Relaxed surfaces of CrTa2S6 (P-31m)

Miller indices refer to the conventional cell with roughly a = 6.0 Å, c = 5.4 Å. A slab's termination, or an adsorbate's site, needn't be the most stable one. Unless it was free, the lattice is the bulk crystal's, which may come from another functional.

A (10-12) slab (5 Cr, 30 S and 10 Ta atoms, net moment 19.7 μB), relaxed in r2SCAN with the first 18 atoms held:
45
Lattice="6.0282 0 0 0 11.8035 0 0 0 27.9056" pbc="T T F"
S 3.977 11.176 11.545
Ta 0 7.441 11.924
S 1.989 3.675 12.32
S 1.026 9.605 12.373
Cr 0 0 12.735
S 5.003 2.199 13.098
S 4.04 8.129 13.151
Ta 0 4.362 13.547
S 2.051 0.628 13.926
S 0.963 6.558 13.98
Ta 3.014 2.823 14.359
S 4.04 4.987 14.808
S 5.003 10.86 14.754
Cr 3.014 7.185 15.17
S 1.989 9.384 15.532
S 1.026 3.511 15.586
Ta 3.014 11.548 15.982
S 5.065 7.813 16.361
S 1.88 0.999 7.348
S 5.06 11.428 8.139
Ta 0.253 1.863 8.886
S 1.057 3.963 8.969
S 2.011 9.857 9.089
Ta 3.082 0.277 9.22
S 4.073 2.462 9.698
S 5.036 8.322 9.798
Cr 5.998 10.444 10.142
Cr 2.977 4.567 10.373
S 2 6.78 10.591
S 1.107 0.869 10.77
Ta 3.074 8.853 11.124
S 5.066 5.263 11.434
S 3.983 1.97 16.416
Ta 5.941 9.966 16.933
S 1.844 6.212 17.081
S 1.017 0.383 17.24
Cr 0.062 2.595 17.518
S 4.034 10.8 18.012
S 4.944 4.673 18.099
Ta 5.824 6.932 18.685
S 1.938 3.119 18.914
Ta 2.746 5.273 18.906
S 0.882 9.082 18.862
S 3.962 7.273 19.92
S 1.08 6.044 20.435
